Relaxed structures: Im-3m Na(111) on I4/mmm MoSi2(110)

4 cells of Na(111) on 7 of MoSi2(110), with [1-10] along [1-13]; the film is strained by +1.1% and +0.9% in the plane and −0.3% along its normal. The learned potential PET-MAD placed the film on the substrate, for up to three pairs of terminations. DFT then relaxed up to 6 Å on each side of the interface, with the rest of the substrate held and the rest of the film rigid, and the same atoms of each slab alone.

The interface (Mo42Na40Si84), relaxed in r2SCAN+rVV10:
166
Lattice="-11.2823 3.9146 0 2.2372 -11.7439 0 0 0 38.4" pbc="T T F"
Si 1.13 -11.094 7.564
Mo -1.142 -9.782 7.649
Si -3.417 -8.465 7.567
Si 1.098 -8.465 7.567
Si -5.636 -7.18 7.564
Si -1.121 -7.18 7.564
Mo -7.909 -5.867 7.649
Mo -3.393 -5.867 7.649
Si -5.668 -4.551 7.567
Si -1.153 -4.551 7.567
Si -7.887 -3.265 7.564
Si -3.371 -3.265 7.564
Mo -10.16 -1.953 7.649
Mo -5.644 -1.953 7.649
Mo -1.128 -1.953 7.649
Si -7.919 -0.636 7.567
Si -3.404 -0.636 7.567
Si -10.138 0.65 7.564
Si -5.622 0.65 7.564
Mo -7.895 1.962 7.649
Si -10.17 3.279 7.567
Si -0.027 -10.433 9.793
Si -2.263 -9.139 9.793
Mo -9.044 -7.828 9.835
Mo -4.528 -7.829 9.835
Mo -0.012 -7.829 9.835
Si -6.794 -6.518 9.793
Si -2.278 -6.518 9.793
Si -9.03 -5.224 9.793
Si -4.514 -5.224 9.793
Si 0.002 -5.224 9.793
Mo -6.779 -3.914 9.835
Mo -2.263 -3.914 9.835
Si -9.045 -2.604 9.793
Si -4.529 -2.604 9.793
Si -0.014 -2.604 9.793
Si -6.765 -1.309 9.793
Si -2.249 -1.309 9.793
Mo -9.03 0.001 9.835
Mo -4.514 0.001 9.835
Si -6.78 1.311 9.793
Si -9.016 2.605 9.793
Si 1.12 -11.098 12.059
Mo -1.146 -9.787 12.059
Si -3.412 -8.476 12.059
Si 1.103 -8.476 12.059
Si -5.647 -7.183 12.059
Si -1.131 -7.183 12.059
Mo -7.913 -5.872 12.059
Mo -3.397 -5.872 12.059
Mo 1.119 -5.872 12.059
Si -5.663 -4.561 12.059
Si -1.148 -4.561 12.059
Si -7.898 -3.268 12.059
Si -3.382 -3.268 12.059
Mo -5.648 -1.957 12.059
Mo -1.132 -1.957 12.059
Si -7.914 -0.646 12.059
Si -3.398 -0.646 12.059
Si -10.148 0.646 12.059
Si -5.633 0.646 12.059
Mo -7.899 1.957 12.059
Si -10.165 3.268 12.059
Si -0.027 -10.434 14.322
Si -2.265 -9.14 14.324
Mo -4.528 -7.828 14.307
Mo -0.014 -7.83 14.309
Si -6.792 -6.519 14.321
Si -2.278 -6.52 14.327
Si -9.032 -5.226 14.324
Si -4.516 -5.227 14.325
Si -0.001 -5.226 14.319
Mo -6.781 -3.917 14.307
Mo -2.264 -3.917 14.305
Si -9.044 -2.606 14.321
Si -4.53 -2.606 14.318
Si -0.012 -2.606 14.321
Si -6.77 -1.311 14.313
Si -2.25 -1.311 14.322
Mo -9.032 -0.002 14.304
Mo -4.515 -0.001 14.304
Mo 0 0.001 14.304
Si -6.776 1.308 14.31
Si -9.017 2.604 14.314
Mo 1.118 -5.873 16.545
Mo -5.654 -1.959 16.533
Mo -1.13 -1.959 16.545
Mo -7.894 1.954 16.525
Si 1.126 -11.105 16.601
Mo -1.145 -9.79 16.552
Si -3.417 -8.473 16.605
Si 1.096 -8.474 16.598
Si -5.64 -7.184 16.606
Si -1.126 -7.19 16.607
Mo -7.912 -5.875 16.552
Mo -3.396 -5.872 16.561
Si -5.669 -4.563 16.609
Si -1.151 -4.558 16.599
Si -7.888 -3.275 16.596
Si -3.364 -3.277 16.572
Si -7.914 -0.645 16.601
Si -3.405 -0.644 16.594
Si -10.143 0.64 16.602
Si -5.629 0.639 16.593
Si -10.181 3.273 16.572
Si -4.536 -2.611 18.717
Si -8.999 2.591 18.711
Si -0.03 -10.436 18.833
Si -2.228 -9.176 18.848
Mo -4.549 -7.83 18.771
Mo -0.009 -7.836 18.777
Si -9 -5.211 18.823
Si 0.008 -5.238 18.823
Mo -6.769 -3.919 18.777
Mo -2.256 -3.898 18.767
Si -9.086 -2.579 18.801
Si -2.245 -1.307 18.833
Mo -9.017 0.005 18.763
Mo -4.528 -0.015 18.761
Mo -0.002 -0.016 18.769
Si -6.804 1.336 18.821
Si -6.846 -6.54 18.87
Si -2.306 -6.528 18.86
Si -4.471 -5.214 18.878
Si -0.027 -2.601 18.877
Si -6.729 -1.337 18.875
Na -8.111 -2.962 21.499
Na -4.655 -2.381 21.53
Na -9.252 2.746 21.501
Na -3.355 -8.39 21.569
Na -9.018 -6.269 21.576
Na -5.752 -5.843 21.574
Na -2.592 -5.17 21.6
Na -1.28 -1.905 21.6
Na -10.382 -0.477 21.57
Na -6.867 0.14 21.562
Na -3.451 0.847 21.569
Na -0.019 -7.73 21.915
Na -6.411 -3.736 24.288
Na -1.661 0.244 24.342
Na -7.385 2.279 24.322
Na -0.772 -5.474 24.412
Na -3.041 -2.938 25.032
Na -8.594 -1.015 24.98
Na -1.773 -8.883 25.085
Na -7.421 -6.945 25.108
Na 1.562 -8.201 26.394
Na -4.08 -6.243 26.394
Na 0.443 -2.329 26.394
Na -5.198 -0.372 26.394
Na -0.693 -5.59 27.626
Na -6.334 -3.633 27.626
Na -1.811 0.282 27.626
Na -7.452 2.239 27.626
Na -1.826 -8.85 28.943
Na -7.467 -6.893 28.943
Na -2.944 -2.978 28.943
Na -8.585 -1.02 28.943
Na -4.076 -6.232 29.918
Na -9.717 -4.275 29.918
Na -5.194 -0.36 29.918
Na -10.836 1.597 29.918
Na -0.684 -5.575 31.063
Na -6.326 -3.618 31.063
Na -1.803 0.297 31.063
Na -7.444 2.254 31.063

The strained slab of Im-3m Na(111) alone (Na40), relaxed in r2SCAN+rVV10:
40
Lattice="-11.2823 3.9146 0 2.2372 -11.7439 0 0 0 24" pbc="T T F"
Na -0.771 -5.461 6.788
Na -6.152 -3.612 6.801
Na -1.816 0.072 6.789
Na -7.439 2.221 6.766
Na -1.771 -8.874 7.917
Na -7.462 -6.884 7.974
Na -8.591 -1.051 7.978
Na -2.97 -3.01 8.222
Na -4.071 -6.317 8.921
Na -9.709 -4.309 8.917
Na 0.448 -2.354 8.911
Na -5.219 -0.336 8.926
Na -0.695 -5.62 10.254
Na -6.323 -3.647 10.257
Na -1.804 0.244 10.284
Na -7.504 2.201 10.264
Na -1.844 -8.892 11.487
Na -7.48 -6.921 11.509
Na -8.595 -1.06 11.519
Na -2.946 -3.01 11.603
Na 1.556 -8.229 12.566
Na -4.085 -6.272 12.566
Na 0.437 -2.357 12.566
Na -5.204 -0.4 12.566
Na -0.698 -5.618 13.798
Na -6.339 -3.661 13.798
Na -1.817 0.254 13.798
Na -7.458 2.211 13.798
Na -1.831 -8.878 15.114
Na -7.472 -6.921 15.114
Na -2.95 -3.006 15.114
Na -8.591 -1.049 15.114
Na 1.56 -8.218 16.089
Na -4.082 -6.261 16.089
Na 0.441 -2.346 16.089
Na -5.2 -0.389 16.089
Na -0.69 -5.603 17.234
Na -6.331 -3.646 17.234
Na -1.809 0.268 17.234
Na -7.45 2.226 17.234
